Relaxed point defects in CaGd5Y2N8 (I4/mmm)

Each is one defect in a periodic cell, named by the atoms that it adds and removes. Nearby atoms may have rearranged, and its site needn't be the most stable one. Unless it was free, the lattice is the bulk crystal's, which may come from another functional.

One N vacancy (Ca4Gd20N31Y8, net moment 139 μB), relaxed in r2SCAN:
63
Lattice="7.004 7.004 0 0 -7.004 9.8725 14.0081 -14.0081 19.745" pbc="T T T"
Gd 3.607 3.607 0
N 5.195 5.195 0
Ca 6.9 6.9 0
Gd 1.757 -1.729 2.464
Gd 5.237 1.745 2.467
N 7.005 3.504 2.468
N 5.282 -1.722 4.946
N 5.286 1.722 4.936
Y 6.989 3.514 4.898
Y 3.514 -0.015 4.975
N 8.734 1.73 4.991
Gd 8.764 1.76 7.216
N 7.005 -3.5 7.404
Gd 5.255 -1.749 7.378
Gd 8.761 -1.729 7.409
N 7.029 0.025 7.405
N 10.501 0.009 7.442
Gd 12.241 1.745 7.405
N 3.48 -3.524 7.479
Ca 7.027 -6.981 9.872
N 5.182 -5.235 9.872
N 8.784 -5.224 9.872
Y 7.023 -3.525 9.872
Gd 10.477 -3.531 9.872
N 12.238 -1.77 9.872
N 8.799 -1.737 9.872
Y 10.674 -0.146 9.872
N 3.497 -6.995 12.303
Gd 8.757 -5.251 12.336
N 10.509 -3.499 12.295
Gd 5.244 -8.764 12.408
N 7.007 -7.001 12.391
Y 6.989 -10.494 14.847
Ca 10.511 -10.501 14.826
N 8.726 -8.722 14.809
Gd 6.995 -7.013 14.787
Y 10.518 -7.019 14.77
Gd 13.999 -7.013 14.83
N 12.29 -5.282 14.809
Ca 10.511 -3.497 14.791
Gd 12.248 -8.764 17.21
N 14.011 -7.001 17.227
Gd 8.757 -12.256 17.281
N 10.509 -10.503 17.322
N 14.017 -10.511 17.315
Y 10.484 -13.99 19.745
N 12.272 -12.213 19.745
Y 13.862 -10.338 19.745
N 15.778 -8.826 19.745
N 17.488 -10.528 22.138
Gd 12.259 -15.757 22.24
N 10.508 -14.008 22.213
N 14.033 -13.983 22.212
Gd 12.279 -12.251 22.209
N 14.017 -10.511 22.175
Gd 15.754 -8.771 22.212
Gd 15.768 -12.248 22.402
N 15.738 -12.278 24.626
N 12.286 -15.73 24.672
N 15.731 -15.726 24.681
N 17.512 -14.008 27.149
Gd 12.279 -19.255 27.154
Gd 15.754 -15.775 27.15
